Relaxed structures: P63/m Si3N4(10-10) on Amm2 KNbO3(010)

2 cells of Si3N4(10-10) on 2 of KNbO3(010), with [0001] along [001]; the film is strained by +4.4% and −1.8% in the plane and −1.4% along its normal. The learned potential PET-MAD placed the film on the substrate, for up to three pairs of terminations. DFT then relaxed up to 6 Å on each side of the interface, with the rest of the substrate held and the rest of the film rigid, and the same atoms of each slab alone.

The interface (14 K, 48 N, 14 Nb, 42 O and 36 Si atoms), relaxed in r2SCAN+rVV10:
154
Lattice="0 5.7014 0 -7.9309 0 0 0 0 53.76" pbc="T T F"
O -5.947 1.568 7.256
O -1.982 1.568 7.256
K -7.929 0.03 8.221
K -3.964 0.03 8.221
O -3.966 3.104 8.511
O 0 3.104 8.511
Nb -5.949 2.7 8.61
Nb -1.983 2.7 8.61
O -5.948 4.515 9.84
O -1.983 4.515 9.84
O -5.949 1.567 10.044
O -1.984 1.567 10.044
O -3.967 0.091 11.381
O -0.002 0.091 11.381
K -7.928 2.858 11.406
K -3.962 2.858 11.406
Nb -5.934 5.601 11.358
Nb -1.968 5.601 11.358
O -5.948 1.504 12.798
O -1.983 1.504 12.798
O -5.948 4.355 12.773
O -1.983 4.355 12.773
Nb -5.948 2.756 14.207
Nb -1.983 2.756 14.207
O -3.965 2.938 14.207
O 0 2.938 14.207
K -3.965 5.684 14.207
K 0 5.684 14.207
O -5.948 1.504 15.615
O -1.983 1.504 15.615
O -5.948 4.355 15.64
O -1.983 4.355 15.64
O -3.965 0.087 17.048
O 0 0.087 17.048
K -3.965 2.833 17.048
K 0 2.833 17.048
Nb -5.948 5.606 17.048
Nb -1.983 5.606 17.048
O -5.948 1.504 18.482
O -1.983 1.504 18.482
O -5.948 4.355 18.456
O -1.983 4.355 18.456
Nb -5.948 2.756 19.89
Nb -1.983 2.756 19.89
O -3.965 2.938 19.89
O 0 2.938 19.89
K -3.965 5.684 19.89
K 0 5.684 19.89
O -5.955 1.454 21.314
O -1.967 1.482 21.26
O -5.952 4.299 21.384
O -1.974 4.329 21.411
O -3.98 0.104 22.701
K -3.97 2.868 22.683
K -0.011 2.871 22.678
Nb -5.978 5.64 22.689
O -7.894 0.077 22.787
Nb -2.045 5.63 22.787
O -1.982 1.695 23.941
O -5.943 1.506 24.194
O -5.889 4.409 24.26
O -2.011 4.593 24.319
Nb -5.928 2.834 25.405
Nb -1.982 2.692 25.482
O -7.907 3.131 25.539
O -3.982 3.035 25.683
K -7.838 0.041 25.766
O -1.805 1.4 26.628
K -3.776 5.563 26.934
O -6.115 1.926 27.146
Si -6.326 2.024 28.774
N -2.556 3.497 29.038
N -2.565 0.601 29.153
N -0.049 2.04 29.243
N -5.475 3.452 29.304
N -0.048 4.893 29.282
N -5.479 0.614 29.36
Si -6.318 4.88 29.455
Si -1.014 0.644 29.718
Si -1.021 3.439 29.689
Si -3.819 3.455 30.126
Si -3.838 0.624 30.197
N -3.924 2.057 31.139
N -3.995 4.872 31.126
N -1 0.615 31.483
N -1.028 3.463 31.463
Si -1.04 2.041 32.44
Si -1.047 4.887 32.435
Si -4.088 2.043 32.85
Si -4.096 4.884 32.848
N -4.979 0.614 33.283
N -4.979 3.462 33.299
N -7.484 2.038 33.389
N -7.48 4.885 33.375
N -2.456 2.042 33.49
N -2.461 4.891 33.484
Si -6.627 0.61 33.88
Si -6.627 3.461 33.88
Si -2.267 2.046 35.213
Si -2.267 4.897 35.213
N -6.426 0.615 35.602
N -6.426 3.466 35.602
N -1.404 0.621 35.703
N -1.404 3.472 35.703
N -3.91 2.044 35.837
N -3.91 4.894 35.837
Si -4.805 0.618 36.268
Si -4.805 3.469 36.268
Si -7.841 0.619 36.634
Si -7.841 3.47 36.634
N -7.844 2.045 37.595
N -7.844 4.896 37.595
N -5.011 0.612 37.988
N -5.011 3.463 37.988
Si -5.017 2.039 38.95
Si -5.017 4.889 38.95
Si -0.125 2.04 39.315
Si -0.125 4.89 39.315
N -1.02 0.615 39.741
N -1.02 3.466 39.741
N -3.522 2.036 39.878
N -3.522 4.886 39.878
N -6.433 2.045 39.979
N -6.433 4.895 39.979
Si -2.661 0.61 40.369
Si -2.661 3.461 40.369
Si -6.232 2.046 41.702
Si -6.232 4.897 41.702
N -2.461 0.617 42.098
N -2.461 3.468 42.098
N -5.38 0.62 42.201
N -5.38 3.471 42.201
N -7.876 2.043 42.316
N -7.876 4.894 42.316
Si -0.833 0.617 42.745
Si -0.833 3.468 42.745
Si -3.883 0.619 43.121
Si -3.883 3.469 43.121
N -3.916 2.044 44.083
N -3.916 4.895 44.083
N -0.971 0.617 44.475
N -0.971 3.468 44.475
Si -1.174 2.042 45.441
Si -1.174 4.893 45.441
Si -3.916 2.043 45.84
Si -3.916 4.894 45.84
Si -6.555 0.617 46.279
N -4.913 0.619 46.253
N -7.416 2.043 46.283
Si -6.555 3.467 46.279
N -4.913 3.469 46.253
N -7.416 4.893 46.283
N -2.421 2.047 46.502
N -2.421 4.897 46.502

The strained slab of P63/m Si3N4(10-10) alone (48 N and 36 Si atoms), relaxed in r2SCAN+rVV10:
84
Lattice="0 5.7014 0 -7.9309 0 0 0 0 30.72" pbc="T T F"
N -2.481 0.598 6.646
N -2.481 3.448 6.646
N -5.408 0.598 6.827
N -5.408 3.449 6.827
N -7.919 2.023 6.906
Si -6.274 2.023 6.878
N -7.919 4.874 6.906
Si -6.274 4.874 6.878
Si -0.999 0.598 7.303
Si -0.999 3.449 7.303
Si -3.722 0.598 7.692
Si -3.721 3.448 7.692
N -3.96 2.023 8.666
N -3.96 4.873 8.666
N -0.996 0.598 9.067
N -0.996 3.449 9.067
Si -1.034 2.023 10.025
Si -1.034 4.874 10.025
Si -4.086 2.023 10.395
Si -4.086 4.874 10.395
N -4.977 0.598 10.833
N -4.977 3.448 10.832
N -7.472 2.022 10.957
N -7.472 4.872 10.957
N -2.458 2.026 11.053
N -2.458 4.877 11.053
Si -6.617 0.596 11.449
Si -6.617 3.446 11.449
Si -2.258 2.031 12.782
Si -2.258 4.882 12.782
N -6.417 0.601 13.171
N -6.417 3.452 13.171
N -1.395 0.607 13.272
N -1.395 3.457 13.272
N -3.901 2.029 13.406
N -3.901 4.88 13.406
Si -4.795 0.604 13.837
Si -4.795 3.454 13.837
Si -7.832 0.605 14.203
Si -7.832 3.455 14.203
N -7.835 2.03 15.164
N -7.835 4.881 15.164
N -5.002 0.598 15.557
N -5.002 3.449 15.557
Si -5.008 2.024 16.518
Si -5.008 4.875 16.518
Si -0.115 2.025 16.884
Si -0.115 4.876 16.884
N -1.011 0.601 17.31
N -1.011 3.451 17.31
N -3.512 2.021 17.447
N -3.512 4.872 17.447
N -6.424 2.03 17.548
N -6.424 4.881 17.548
Si -2.652 0.596 17.938
Si -2.652 3.446 17.938
Si -6.223 2.031 19.271
Si -6.223 4.882 19.271
N -2.452 0.602 19.667
N -2.452 3.453 19.667
N -5.371 0.605 19.77
N -5.371 3.456 19.77
N -7.867 2.029 19.885
N -7.867 4.879 19.885
Si -0.824 0.603 20.314
Si -0.824 3.453 20.314
Si -3.874 0.604 20.69
Si -3.874 3.455 20.69
N -3.907 2.03 21.652
N -3.907 4.88 21.652
N -0.961 0.603 22.044
N -0.961 3.453 22.044
Si -1.165 2.028 23.01
Si -1.165 4.878 23.01
Si -3.907 2.029 23.409
Si -3.907 4.88 23.409
Si -6.545 0.602 23.847
N -4.903 0.604 23.822
Si -6.545 3.453 23.847
N -4.903 3.455 23.822
N -7.407 2.028 23.852
N -7.407 4.879 23.852
N -2.412 2.032 24.071
N -2.412 4.883 24.071
